Hexagonal InTa3B8 from first principles

This crystal was built from MgTa3B8 (P6/mmm; itself a constructed crystal) by replacing Mg by In.

How was it computed?
The geometry is from r2SCAN (our DFT code, 500 eV cutoff) under symmetry constraints. Values from the hybrid HSE06 (our DFT code) and PBEsol (our DFT code) follow a separate relaxation.

Computing times, on virtual CPUs of a shared AMD EPYC server
Method | k-points | One run
r2SCAN (our DFT code) | 12×12×2 | 29 s on 1 CPU
r2SCAN (VASP) | 12×12×2 | not given
PBEsol (our DFT code) | 12×12×2 | 20 s on 1 CPU
r2SCAN-L (VASP) | 12×12×2 | not given
r2SCAN+SOC (our DFT code) | 12×12×2 | 74 s on 1 CPU
HSE06 (our DFT code) | 11×11×2 | 35 s on 4 CPUs
HISS+SOC (our DFT code) | 11×11×2 | 2.1 min on 12 CPUs
One run is the wall time to compute the 12-atom cell from scratch, at fixed geometry with those k-points, plus any analysis of its bands, orbitals and charges, which differs between methods.

A machine-learned potential finds that this structure, once disturbed, distorts and gains at least 17 meV per atom. HSE06 tends to make a metal's bands too wide and its moments too large, so a GGA is often nearer to measurement. The density of states is a broadened average over interpolated bands, and can be 20% or more from the value at the Fermi level itself.

Where are the atoms?
The crystal is hexagonal (P6/mmm). Its primitive cell in fractional coordinates:
a, b, c = 3.069, 3.069, 15.544 Å; α, β, γ = 90°, 90°, 120°
B 0.3333 0.6667 0.1814
B 0.6667 0.3333 0.8186
B 0.6667 0.3333 0.1814
B 0.3333 0.6667 0.8186
B 0.3333 0.6667 0.3933
B 0.6667 0.3333 0.6067
B 0.6667 0.3333 0.3933
B 0.3333 0.6667 0.6067
In 0 0 0
Ta 0 0 0.5
Ta 0 0 0.2887
Ta 0 0 0.7113

What is known of its stability?
At 0 K, PBEsol finds it unstable, with imaginary vibration at the zone centre (down to 53i cm⁻¹).

What does the calculation predict?
Property | Method and value
Formation energy (eV/atom) | r2SCAN gives −0.439, HSE06 gives −0.452, PBEsol gives −0.451
Volume per atom (Å³) | r2SCAN gives 10.56, HSE06 gives 10.41, PBEsol gives 10.08
Bulk modulus (GPa) | PBEsol gives 173
Density of states within 0.4 eV of E_F (states/eV per atom) | r2SCAN gives 0.24, HSE06 gives 0.23, PBEsol gives 0.25

It has no band gap in r2SCAN, and the states at the Fermi level are mainly Ta d and B p. It has none in HSE06 or HISS+SOC either. BLYP in the program VASP disagrees on the formation energy, giving −0.307 eV/atom.